Relaxed structures: In0.375Ga0.625N/In0.125Ga0.875N on In0.375Ga0.625N(0001)

Each layer is strained to the substrate's lattice, and an alloy is one quasirandom cell.

Bulk In0.125Ga0.875N, strained in its (0001) plane (In0.125Ga0.875N), relaxed in r2SCAN+rVV10:
{"group": "Cm", "cell": {"a": 11.49, "b": 6.634, "c": 10.343, "beta": 90.0}, "sites": [["Ga", "2a", 0.1646, 0.5, 0.13], ["Ga", "2a", 0.1652, 0, 0.6286], ["Ga", "2a", 0.1675, 0, 0.1263], ["Ga", "2a", 0.3329, 0, 0.3778], ["Ga", "2a", 0.3346, 0, 0.8768], ["Ga", "2a", 0.3349, 0.5, 0.3729], ["Ga", "4b", 0.0816, 0.249, 0.8808], ["Ga", "4b", 0.0835, 0.2474, 0.3734], ["Ga", "4b", 0.4174, 0.2458, 0.13], ["Ga", "4b", 0.4178, 0.2505, 0.6238], ["In", "2a", 0.1646, 0.5, 0.6253], ["In", "2a", 0.3348, 0.5, 0.8821], ["N", "2a", 0.1563, 0.5, 0.9397], ["N", "2a", 0.1666, 0, 0.4369], ["N", "2a", 0.1667, 0.5, 0.4186], ["N", "2a", 0.1676, 0, 0.9364], ["N", "2a", 0.3323, 0, 0.1885], ["N", "2a", 0.3336, 0, 0.6846], ["N", "2a", 0.3342, 0.5, 0.1817], ["N", "2a", 0.3431, 0.5, 0.676], ["N", "4b", 0.0778, 0.235, 0.6912], ["N", "4b", 0.0835, 0.2472, 0.1847], ["N", "4b", 0.4176, 0.2492, 0.4329], ["N", "4b", 0.421, 0.233, 0.9422]]}

A superlattice of the two layers (36 Ga, 12 In and 48 N atoms), relaxed in r2SCAN:
96
Lattice="6.634 0 0 -3.317 5.7452 0 0 0 31.6937" pbc="T T T"
N 1.795 0.89 0.678
N 4.865 0.889 0.693
N 3.326 3.824 0.724
N 0.013 3.944 0.909
In 0.017 1.856 1.339
Ga 3.326 1.899 1.375
Ga -1.671 4.814 1.382
Ga 1.695 4.811 1.402
N -1.764 4.872 3.327
N 3.322 1.915 3.374
N 1.784 4.863 3.363
N 0.02 1.794 3.466
Ga 4.994 0.974 4.029
In -0.005 3.85 3.96
Ga 3.345 3.842 3.988
Ga 1.66 0.949 4.055
N 1.66 0.951 6.044
N 4.984 1.065 5.989
N 3.424 3.788 5.951
N -0.09 3.784 6.086
Ga 3.333 1.932 6.592
Ga -0.01 1.939 6.666
Ga -1.648 4.767 6.666
In 1.673 4.785 6.677
N 3.315 1.938 8.518
N -1.577 4.729 8.628
N -0.008 2.036 8.652
N 1.565 4.731 8.803
In 1.674 0.961 9.361
In 4.948 0.986 9.414
Ga -0.024 3.845 9.383
In 3.334 3.813 9.452
N -0.028 3.941 11.413
N 1.753 0.911 11.527
N 4.855 0.92 11.562
N 3.307 3.817 11.611
Ga -1.668 4.799 12.142
Ga 1.634 4.796 12.125
In -0.007 1.924 12.167
Ga 3.299 1.906 12.209
N -1.767 4.839 14.104
N 1.736 4.835 14.094
N 3.3 1.92 14.178
N -0.012 1.809 14.316
Ga 1.67 0.931 14.801
Ga 4.937 0.93 14.793
Ga 3.301 3.842 14.775
In -0.014 3.876 14.839
N 4.847 0.882 16.746
N 1.767 0.882 16.751
N 3.307 3.82 16.779
N -0.009 3.937 16.976
In -0.01 1.852 17.413
Ga 3.308 1.894 17.43
Ga -1.693 4.803 17.453
Ga 1.675 4.803 17.451
N 3.312 1.909 19.433
N -1.778 4.852 19.404
N 1.768 4.853 19.403
N -0.005 1.792 19.546
In -0.004 3.85 20.048
Ga 1.651 0.943 20.095
Ga 4.974 0.944 20.096
Ga 3.312 3.837 20.055
N 3.316 3.824 22.031
N 1.665 0.946 22.066
N 4.968 0.946 22.067
N 0 3.828 22.196
Ga 3.317 1.915 22.649
Ga 0 1.9 22.686
Ga -1.672 4.782 22.682
Ga 1.671 4.782 22.682
N 3.32 1.923 24.605
N -1.671 4.786 24.634
N 1.677 4.786 24.633
N 0.003 1.907 24.662
Ga 1.684 0.95 25.211
Ga 4.956 0.949 25.21
Ga 3.32 3.823 25.235
Ga 0.003 3.852 25.21
N 1.769 0.911 27.154
N 4.876 0.91 27.153
N 3.322 3.824 27.195
N 0.005 3.947 27.176
In 0.004 1.905 27.809
Ga 3.324 1.91 27.811
Ga -1.662 4.806 27.786
Ga 1.673 4.805 27.786
N -1.754 4.845 29.743
N 1.771 4.846 29.743
N 3.327 1.927 29.79
N 0.008 1.812 29.956
Ga 1.696 0.939 30.427
Ga 4.957 0.937 30.436
Ga 3.325 3.844 30.42
In 0.009 3.884 30.46

A superlattice of the two layers (37 Ga, 11 In and 48 N atoms), relaxed in r2SCAN:
96
Lattice="6.634 0 0 -3.317 5.7452 0 0 0 31.6937" pbc="T T T"
N 0.016 1.777 0.67
N 3.317 1.911 0.724
N -1.765 4.86 0.682
N 1.779 4.85 0.719
Ga 5 0.971 1.336
In -0.008 3.816 1.27
Ga 3.343 3.835 1.336
Ga 1.646 0.947 1.364
N 4.994 1.069 3.3
N 3.424 3.785 3.291
N 1.652 0.954 3.36
N -0.089 3.775 3.401
Ga 3.335 1.928 3.917
Ga -0.011 1.938 4.003
Ga -1.647 4.764 3.986
In 1.67 4.787 3.996
N 3.32 1.931 5.845
N -0.009 2.033 5.988
N -1.574 4.723 5.952
N 1.571 4.725 6.125
In 1.675 0.955 6.686
Ga -0.018 3.846 6.715
In 4.948 0.977 6.75
In 3.338 3.807 6.787
N -0.019 3.945 8.749
N 1.763 0.907 8.848
N 4.859 0.914 8.9
N 3.312 3.816 8.958
In 0.005 1.923 9.481
Ga 3.302 1.895 9.55
Ga -1.657 4.805 9.482
Ga 1.638 4.796 9.485
N -1.75 4.849 11.447
N 3.3 1.903 11.521
N 1.737 4.837 11.474
N 0.005 1.8 11.609
Ga 4.965 0.962 12.138
Ga 3.329 3.828 12.093
Ga 1.656 0.938 12.175
In -0.023 3.839 12.185
N 4.957 1.064 14.098
N 3.417 3.762 14.067
N 1.667 0.945 14.16
N -0.101 3.771 14.324
Ga -0.016 1.871 14.789
Ga 3.325 1.918 14.78
Ga -1.699 4.785 14.805
In 1.702 4.801 14.799
N -0.013 1.774 16.75
N 3.311 1.911 16.789
N -1.785 4.841 16.759
N 1.751 4.838 16.924
Ga 1.638 0.945 17.415
In -0.035 3.805 17.417
Ga 4.979 0.958 17.458
Ga 3.319 3.827 17.458
N 1.655 0.956 19.405
N 4.979 0.969 19.432
N 3.328 3.823 19.424
N -0.005 3.823 19.565
Ga 3.315 1.916 20.018
Ga 1.673 4.789 20.036
Ga 0.003 1.905 20.076
Ga -1.669 4.791 20.054
N 0.004 1.909 22.049
N 3.316 1.923 21.977
N -1.67 4.793 22.008
N 1.675 4.79 21.998
Ga 4.951 0.949 22.589
Ga 1.687 0.951 22.597
Ga 3.318 3.827 22.611
Ga 0.004 3.859 22.588
N 1.771 0.911 24.539
N 4.87 0.909 24.532
N 3.321 3.826 24.581
N 0.005 3.953 24.556
In 0.002 1.907 25.171
Ga 3.323 1.907 25.206
Ga -1.66 4.809 25.178
Ga 1.669 4.809 25.178
N -1.748 4.849 27.143
N 1.763 4.85 27.142
N 3.326 1.917 27.193
N 0.006 1.81 27.305
Ga 4.979 0.947 27.839
Ga 1.671 0.95 27.83
Ga 3.324 3.844 27.798
In 0.009 3.86 27.858
N 4.967 0.95 29.81
N 1.685 0.953 29.796
N 3.323 3.824 29.785
N 0.01 3.834 30.012
Ga 0.013 1.866 30.42
Ga 3.321 1.912 30.434
Ga -1.688 4.811 30.439
Ga 1.704 4.806 30.46
